Relaxed structures: amorphous In51Ge22Si14Zn13 oxide

A learned potential made each cell by melting and quenching, and DFT then relaxed it at 0 K.

A cell of the glass, with its volume free (Ge9In20O63Si5Zn5), relaxed in r2SCAN+rVV10:
102
Lattice="10.9177 0 0 0 10.9177 0 0 0 10.9177" pbc="T T T"
O 10.427 2.154 0.428
O 3.362 6.377 0.369
Si 10.235 3.77 0.521
In 6.838 8.62 0.513
In 10.204 9.01 0.56
In 6.872 3.833 0.717
Ge 4.044 10.555 0.852
O 0.814 4.328 0.988
O 7.129 1.854 1.219
O 4.7 4.253 1.157
In 2.09 7.629 1.402
O 2.934 0.765 1.504
O 9.009 4.183 1.467
O 5.767 7.104 1.525
O 5.765 10.392 1.452
O 8.482 8.977 1.829
O 3.626 9.04 1.954
O 0.666 8.962 2.111
Ge 1.279 4.495 2.727
O 2.748 3.566 2.933
Ge 4.666 3.992 2.928
O 6.583 4.537 2.898
O 1.56 6.189 2.896
In 6.457 0.95 2.959
O 9.809 7.112 3.217
O 4.967 2.328 3.343
Si 8.951 8.459 3.336
In 2.771 1.432 3.431
In 8.596 3.869 3.455
In 6.287 6.562 3.495
Si 3.951 9.174 3.54
O 0.751 0.853 3.566
O 10.856 3.79 3.651
O 8.192 1.874 3.832
Zn 9.834 0.933 3.938
In 0.795 9.72 4.049
O 4.254 10.708 3.995
O 4.396 5.366 4.131
O 5.148 8.309 4.127
O 9.588 9.777 4.069
O 7.612 8.059 4.155
O 2.599 8.593 4.238
Zn 0.219 6.532 4.435
O 8.47 5.175 5.017
O 6.68 0.266 5.348
O 3.33 1.916 5.349
Zn 0.267 3.654 5.576
O 1.081 5.381 5.714
Si 4.508 5.825 5.764
O 5.966 6.541 5.789
O 0.267 8.079 5.751
In 6.465 8.654 5.806
O 1.704 10.481 5.855
O 9.611 1.06 5.969
In 4.697 0.652 6.053
Ge 7.9 1.254 6.324
In 2.868 8.861 6.341
O 7.206 2.937 6.441
O 3.365 6.804 6.371
Ge 8.284 4.416 6.561
Zn 3.031 3.214 6.671
O 4.49 4.456 6.652
O 1.245 2.593 6.917
O 9.836 3.822 7.023
Ge 9.982 8.245 7.004
O 8.208 8.566 6.998
O 4.828 9.585 6.989
In 0.482 0.586 7.108
In 1.436 6.409 7.475
O 7.561 0.638 7.927
O 4.342 1.998 7.9
O 7.469 5.252 7.86
O 10.167 6.763 7.949
O 10.413 9.687 7.978
In 5.79 3.877 8.234
O 2.1 8.348 8.199
O 2.294 0.07 8.562
In 0.308 3.486 8.586
O 10.533 1.51 8.841
In 8.392 9.817 8.758
O 1.69 4.981 8.869
Zn 4.888 9.163 8.971
Ge 3.323 1.38 9.241
In 8.621 6.133 9.409
O 4.669 5.001 9.578
Ge 1.767 9.445 9.603
O 6.885 2.958 9.677
O 5.606 7.642 9.845
O 6.555 9.964 9.766
O 2.255 2.598 9.872
O 9.906 4.438 9.99
O 8.697 8.119 10.165
Si 10.417 0.891 10.326
In 6.797 1.022 10.262
O 4.575 0.843 10.358
O 3.416 9.468 10.39
O 9.033 0.039 10.524
In 2.873 4.482 10.547
O 0.955 8.089 10.502
O 0.621 10.631 10.567
O 7.036 5.664 10.732
Ge 5.196 6.246 10.849

A cell of the glass, with its volume free (Ge8In20O63Si6Zn5), relaxed in r2SCAN+rVV10:
102
Lattice="10.9569 0 0 0 10.9569 0 0 0 10.9569" pbc="T T T"
In 6.293 2.995 0.009
In 9.493 3.469 0.014
O 4.932 1.387 0.181
In 1.512 1.22 0.31
In 3.604 6.365 0.368
O 10.128 5.459 0.464
O 4.271 4.268 0.648
In 8.264 6.376 0.568
Si 5.9 8.629 0.656
Si 2.722 3.699 0.843
O 10.926 2.367 0.927
O 2.155 7.719 0.935
In 8.177 10.407 0.884
O 7.324 8.193 1.343
O 10.384 8.231 1.268
O 1.617 10.442 1.337
O 2 4.981 1.476
O 4.769 9.292 1.623
In 0.504 6.435 1.708
O 2.745 2.345 1.762
In 5.194 0.538 2.035
O 8.815 3.301 2.135
O 9.782 10.795 2.072
O 6.203 3.21 2.274
O 7.492 5.572 2.453
O 4.536 6.369 2.508
In 2.847 9.256 2.471
Zn 4.708 4.447 2.635
In 10.026 1.755 2.69
O 6.979 10.82 2.651
Si 7.549 3.967 2.826
In 10.49 9.215 3.2
O 3.602 0.43 3.313
O 10.283 6.416 3.482
O 0.965 1.699 3.603
Ge 2.727 1.945 3.595
O 1.356 8.303 3.606
O 3.635 3.467 3.887
In 8.155 6.677 4.116
Ge 4.648 7.186 4.071
Zn 6.91 9.517 4.064
O 8.75 8.695 4.277
O 3.913 8.785 4.256
O 7.671 4.038 4.449
O 6.306 7.577 4.476
O 9.194 1.648 4.658
O 0.918 4.536 4.793
Ge 10.829 5.883 5.088
O 3.527 6.376 5.167
O 10.93 10.238 5.168
In 0.219 1.351 5.508
O 2.538 1.875 5.53
In 2.209 8.231 5.527
In 2.84 4.433 5.562
Ge 8.263 2.877 5.687
O 6.806 1.895 5.837
O 9.173 5.865 5.756
O 7.153 10.243 5.913
O 4.758 0.371 6.126
In 9.18 9.769 6.137
O 0.661 6.97 6.239
O 10.05 3.105 6.371
Si 6.303 0.532 6.529
Ge 3.173 0.807 6.794
O 4.455 4.124 6.888
O 2.618 10.035 6.873
O 7.705 3.857 7.189
O 1.087 1.213 7.411
O 1.617 4.16 7.51
O 8.972 8.308 7.542
Ge 6.064 4.389 7.634
Zn 8.528 6.052 7.605
O 2.726 7.581 7.589
O 9.583 0.394 7.738
O 6.517 6.1 7.699
Ge 10.854 3.757 7.779
O 6.505 0.632 8.161
Ge 3.342 9.05 8.235
O 5.095 9.137 8.254
O 3.607 1.445 8.383
O 10.265 5.285 8.379
In 1.157 6.423 8.386
Si 10.905 0.95 8.52
In 3.367 3.666 8.765
Zn 6.139 7.58 8.843
O 10.515 2.528 9.044
Zn 8.162 0.527 9.121
O 5.473 3.672 9.142
Si 9.284 8.382 9.134
O 10.905 7.997 9.316
In 4.937 0.079 9.507
O 2.745 5.638 9.543
O 8.183 7.246 9.6
O 0.459 0.13 9.798
O 2.947 9.748 9.781
O 8.994 9.768 9.929
O 2.231 3.019 10.39
O 7.691 4.482 10.669
O 5.338 7.39 10.692
O 6.345 9.903 10.671
O 8.011 1.522 10.786
In 0.854 9.135 10.858

A cell of the glass, with its volume free (Ge9In20O63Si5Zn5), relaxed in r2SCAN+rVV10:
102
Lattice="10.9946 0 0 0 10.9946 0 0 0 10.9946" pbc="T T T"
O 1.558 1.889 0.037
In 7.016 6.784 0.083
In 4.2 8.739 0.122
O 5.142 10.576 0.129
In 3.823 5.401 0.329
O 3.725 3.403 0.508
Si 9.301 5.222 0.513
In 1.184 7.571 0.475
O 7.229 1.126 0.591
O 10.447 6.381 0.745
In 5.2 1.741 0.77
Zn 2.378 0.219 0.906
O 9.6 3.685 0.879
O 10.699 9.5 1.016
In 6.981 10.063 1.094
O 5.81 8.11 1.35
O 2.533 9.056 1.272
O 9.96 1.016 1.404
O 8.159 5.799 1.593
O 2.134 5.858 1.559
O 5.109 5.528 2.039
O 3.701 1.01 2.097
Si 10.666 10.737 2.128
In 8.19 2.092 2.165
O 6.195 2.97 2.223
O 8.355 8.453 2.546
O 1.219 0.052 2.58
In 9.655 6.875 2.87
O 0.708 7.718 2.961
O 7.362 10.962 2.994
Ge 5.346 4.148 3.149
Ge 1.599 6.176 3.186
In 5.539 7.161 3.257
In 2.29 9.223 3.296
O 10.992 5.222 3.427
O 9.915 10.424 3.549
In 2.712 1.956 3.612
O 3.359 7.268 3.699
O 8.537 3.086 3.896
Ge 8.102 9.618 3.856
O 3.961 3.602 4.042
O 6.402 8.695 4.299
O 0.955 2.816 4.408
O 6.164 5.141 4.43
O 3.818 9.928 4.627
O 1.834 5.619 4.894
O 8.893 6.61 4.877
Ge 0.489 4.377 5.075
Zn 8.235 4.708 5.07
Zn 9.533 2.206 5.196
O 1.524 9.464 5.204
Zn 10.758 10.248 5.414
O 2.558 0.978 5.463
O 8.905 9.312 5.47
Ge 5.244 9.449 5.569
O 6.487 10.692 5.693
In 3.209 6.878 5.788
O 9.98 4.164 5.972
Si 2.662 10.439 6.02
O 10.604 1.026 6.285
Ge 9.003 7.691 6.262
In 5.501 4.236 6.371
O 4.979 7.879 6.353
Zn 1.356 2.037 6.509
O 8.045 1.796 6.57
O 5.175 2.236 6.584
Ge 6.46 1.107 6.747
O 1.435 3.98 6.81
O 7.444 4.596 6.936
O 10.68 7.84 6.866
O 4.051 10.3 6.969
O 4.068 5.462 7.096
O 1.53 10.394 7.342
O 7.779 7.448 7.45
O 2.313 7.645 7.529
In 9.3 0.844 7.956
Si 0.77 7.492 8.041
O 6.511 0.201 8.3
Si 1.093 4.42 8.343
O 9.044 9.844 8.277
In 8.751 4.066 8.396
O 0.555 5.934 8.401
O 2.085 1.796 8.455
In 4.302 6.957 8.511
In 7.131 9.112 8.476
Ge 1.512 0.181 8.882
O 10.832 3.597 8.954
In 4.548 10.914 8.981
O 5.175 8.747 9.145
O 8.744 2.219 9.372
O 2.388 4.289 9.367
O 10.867 0.309 9.522
O 0.481 8.265 9.473
O 4.394 1.849 9.719
Ge 2.841 2.68 10.047
O 5.454 5.961 10.033
O 2.662 10.431 9.976
O 8.551 5.437 10.052
In 9.86 9.428 10.126
O 3.041 7.127 10.336
O 7.858 8.741 10.55
In 10.476 2.23 10.664

A cell of the glass, with its volume free (Ge8In20O63Si6Zn5), relaxed in r2SCAN+rVV10:
102
Lattice="10.943 0 0 0 10.943 0 0 0 10.943" pbc="T T T"
O 2.172 7.705 0.012
O 4.114 5.668 0.08
O 7.175 9.625 0.112
In 6.232 5.418 0.322
Si 5.929 8.551 0.346
O 2.179 2.392 0.472
In 8.955 2.97 0.49
Zn 10.888 5.174 0.672
O 4.607 9.32 0.81
O 5.538 3.588 0.979
In 3.446 3.813 1.099
In 0.382 8.47 1.111
O 6.491 7.367 1.331
Zn 7.89 0.057 1.397
In 0.968 0.999 1.398
O 10.403 6.694 1.523
O 7.972 4.845 1.56
O 7.609 1.924 1.76
O 10.565 3.549 1.852
In 8.444 6.942 2.015
O 9.842 0.321 2.077
O 2.319 10.492 2.163
Ge 6.063 2.589 2.322
O 4.607 1.658 2.404
O 9.458 8.81 2.644
In 4.439 10.585 2.558
O 6.59 10.248 2.68
O 3.722 4.886 2.829
O 1.271 7.709 3.13
Si 0.219 3.566 3.35
Zn 2.519 6.231 3.293
O 1.363 2.334 3.355
Si 9.687 10.259 3.353
Zn 8.23 4.238 3.549
O 4.103 8.76 3.64
O 0.888 4.991 3.71
O 6.442 3.445 3.863
O 8.796 6.083 4.005
In 2.033 9.456 3.958
Si 6.901 10.316 4.292
O 0.073 10.38 4.277
O 9.905 3.299 4.38
In 10.8 6.74 4.412
O 8.498 10.675 4.413
O 6.043 6.41 4.562
O 3.123 0.194 4.745
In 4.73 4.707 4.658
Ge 2.384 1.803 4.794
O 5.874 0.436 4.875
Ge 4.941 7.794 4.862
O 6.655 8.822 4.907
O 3.769 2.82 5.026
O 3.51 6.518 5.097
In 7.841 7.186 5.596
O 9.697 8.11 5.572
O 1.16 1.621 5.996
O 1.719 9.046 5.997
In 5.504 1.963 6.185
O 0.958 6.203 6.228
In 10.643 9.833 6.277
In 10.432 2.723 6.377
O 4.561 8.441 6.479
O 5.223 4.036 6.722
In 3.435 10.19 6.771
In 2.69 7.346 6.996
O 8.568 3.257 7.177
O 6.9 6.405 7.27
O 3.92 1.136 7.391
O 6.81 1.046 7.488
O 9.832 1.012 7.497
Si 0.352 5.616 7.612
O 0.587 4.017 7.753
O 9.742 6.092 7.796
Ge 8.227 1.666 8.227
O 10.577 9.424 8.243
Ge 4.664 4.434 8.337
O 7.758 8.759 8.327
O 3.507 5.838 8.416
O 2.83 9.022 8.408
In 8.337 4.684 8.714
O 1.691 1.455 8.785
O 1.128 6.533 8.779
Ge 6.873 7.275 8.762
Si 3.339 1.521 8.892
Zn 10.384 7.646 8.971
O 3.704 3.132 9.092
O 6.096 4.784 9.225
In 10.933 0.227 9.296
O 7.898 2.738 9.626
O 8.686 0.285 9.654
Ge 8.424 9.53 9.742
In 0.928 3.195 9.796
O 5.566 7.899 9.808
O 3.899 0.496 9.971
O 7.845 6.397 9.969
O 10.005 4.344 10.121
Ge 2.679 6.23 10.107
In 2.992 9.624 10.375
O 9.621 8.517 10.547
O 10.608 1.738 10.739
O 1.721 4.904 10.82
O 0.964 10.184 10.935

A cell of the glass, with its volume free (Ge9In20O63Si5Zn5), relaxed in r2SCAN+rVV10:
102
Lattice="11.1391 0 0 0 11.1391 0 0 0 11.1391" pbc="T T T"
O 9.339 0.042 0.185
In 2.438 1.68 0.269
O 6.102 4.241 0.343
O 5.155 8.036 0.346
O 7.841 2.083 0.398
In 9.687 9.082 0.413
O 7.532 9.363 0.498
Si 2.443 5.142 0.584
Ge 7.624 0.179 0.714
O 0.965 5.768 0.796
O 0.322 2.455 0.939
O 9.613 7.101 1.192
O 2.443 8.412 1.177
O 9.389 4.236 1.47
O 1.85 0.183 1.576
In 7.402 3.612 1.756
O 3.222 5.023 2.024
Ge 1.511 9.675 2.043
O 11.036 9.077 2.063
Ge 10.814 3.436 2.25
In 4.258 8.594 2.202
O 4.684 10.616 2.183
O 3.379 2.427 2.296
O 7.728 0.047 2.483
In 11.083 6.792 2.688
Si 3.624 3.848 3.079
O 0.489 4.673 3.105
In 3.238 0.578 3.338
O 7.183 2.491 3.488
O 10.023 2.569 3.537
O 5.227 4.085 3.453
O 5.684 8.316 3.612
O 2.414 9.636 3.573
In 6.117 10.444 3.676
In 8.85 0.954 4.15
O 1.402 7.051 4.131
Si 6.363 3.496 4.493
O 2.857 3.982 4.499
O 9.91 6.091 4.488
O 1.684 1.244 4.617
O 10.386 10.779 4.681
O 4.728 0.442 4.776
Zn 1.415 5.289 4.82
O 7.433 4.65 4.946
In 9.538 4.021 5.071
Zn 5.579 7.42 5.24
Zn 2.065 8.448 5.219
O 7.466 10.868 5.196
Ge 0.666 0.113 5.501
O 8.802 8.341 5.475
Zn 1.907 2.816 5.836
O 8.844 2.218 5.906
O 5.84 2.935 5.918
Ge 9.638 6.924 6.001
O 0.31 4.138 6.064
O 3.649 7.72 6.129
Ge 7.923 9.591 6.341
O 1.571 9.975 6.332
O 5.455 5.908 6.482
O 6.433 8.687 6.492
In 4.836 1.214 6.645
O 11.048 7.547 6.895
O 0.459 1.122 6.957
O 9.014 5.562 7.021
O 3.119 2.181 7.2
In 6.825 4.515 7.166
Ge 3.892 6.365 7.246
O 2.647 5.213 7.499
In 8.227 1.34 7.664
O 8.605 10.445 7.658
Zn 5.142 8.88 7.804
O 4.249 10.626 7.8
In 10.739 4.59 8.043
In 2.253 10.477 8.296
O 6.109 1.045 8.425
Si 0.398 1.614 8.481
O 7.637 3.197 8.486
O 0.968 3.119 8.643
Ge 0.102 7.805 8.647
O 4.421 7.277 8.715
In 3.131 3.545 8.768
O 9.977 1.526 8.888
O 5.153 4.33 8.873
O 1.692 8.536 8.887
O 0.211 6.169 9.251
O 1.29 0.726 9.525
O 6.037 9.534 9.471
O 10.063 8.625 9.584
Ge 4.998 11.132 9.612
O 9.753 4.094 9.851
O 4.08 1.698 9.978
In 6.168 2.677 9.985
O 7.104 7.109 10.124
O 3.5 10.239 10.193
In 5.443 5.856 10.325
In 3.19 8.159 10.342
Si 6.521 8.519 10.664
In 9.788 2.212 10.82
O 3.375 6.121 10.813
O 2.529 3.741 10.868
O 6.07 0.526 11.028
In 10.163 5.677 11.007

A cell of the glass, with its volume free (Ge8In20O63Si6Zn5), relaxed in r2SCAN+rVV10:
102
Lattice="10.9283 0 0 0 10.9283 0 0 0 10.9283" pbc="T T T"
O 2.681 0.224 0.002
O 7.67 3.481 0.152
O 2.243 3.413 0.299
O 10.345 4.759 0.444
O 5.533 6.506 0.377
O 3.475 8.381 0.437
Ge 8.368 1.938 0.494
O 6.992 0.77 0.614
O 9.129 10.06 0.601
Ge 7.416 9.958 0.786
O 8.593 7.19 0.941
O 0.54 7.634 1.072
Ge 3.98 6.947 1.231
In 1.8 9.305 1.172
O 2.667 5.791 1.284
O 3.523 1.884 1.782
O 5.014 4.276 1.825
Ge 10.014 7.598 1.998
O 9.154 1.94 2.113
O 6.755 9.074 2.128
In 6.895 6.903 2.203
O 1.098 0.053 2.327
In 2.843 3.873 2.348
In 9.68 4.113 2.324
O 7.546 4.879 2.42
Zn 10.097 0.141 2.62
Ge 2.729 0.63 2.72
O 3.532 10.03 2.703
O 4.799 7.184 2.826
O 9.767 9.059 2.926
Si 6.191 4.051 2.956
O 6.376 2.482 3.145
O 0.738 3.815 3.097
O 10.065 6.206 3.146
In 5.152 9.19 3.652
O 2.985 5.061 4.027
In 1.082 5.868 3.997
O 1.642 7.9 3.958
O 2.813 1.607 4.146
O 7.57 7.344 4.156
In 7.834 1.77 4.292
O 5.968 4.873 4.357
O 9.314 0.388 4.509
O 9.033 3.668 4.462
O 6.612 10.348 4.514
In 8.487 9.223 4.558
Zn 0.037 3.158 4.909
In 8.177 5.576 5.01
In 4.428 6.089 5.016
O 4.53 8.132 5.391
Ge 1.352 8.837 5.379
O 10.686 9.46 5.541
Si 2.371 1.092 5.619
O 2.446 10.339 5.628
O 0.418 4.888 5.695
O 0.818 1.588 5.774
O 7.07 1.497 6.224
Zn 6.491 10.535 6.431
In 10.339 0.246 6.646
O 3.396 1.775 6.62
O 9.531 7.041 6.631
O 8.022 9.224 6.636
O 3.458 5.226 6.822
O 7.113 5.437 6.762
O 1.851 7.917 6.824
In 3.804 9.052 7.121
O 9.389 2.037 7.31
In 10.829 5.552 7.493
Si 7.794 1.852 7.623
Si 8.942 8.254 7.57
In 2.865 3.3 7.828
O 5.235 10.325 7.804
Si 7.531 4.699 8.098
O 7.013 3.163 8.207
O 4.806 7.373 8.157
O 10.091 9.289 8.183
O 9.136 4.643 8.432
Ge 3.761 5.984 8.382
O 0.46 0.682 8.522
O 2.529 9.871 8.535
O 1.003 4.015 8.589
O 7.61 0.649 8.679
Zn 10.618 2.575 8.896
O 8.199 7.646 8.898
In 1.063 8.295 8.864
O 2.576 1.679 9.165
O 4.196 4.485 9.227
O 2.431 6.606 9.317
O 10.851 6.601 9.317
Si 1.806 0.127 9.41
O 6.917 5.448 9.447
In 5.74 0.397 9.532
In 6.255 7.579 9.582
Zn 9.873 10.604 9.802
In 9.053 5.927 10.224
O 9.678 1.625 10.31
O 4.902 2.119 10.349
O 0.787 9.876 10.283
O 6.351 9.471 10.375
In 1.31 5.244 10.571
In 5.72 4.104 10.716
Ge 3.194 1.956 10.878
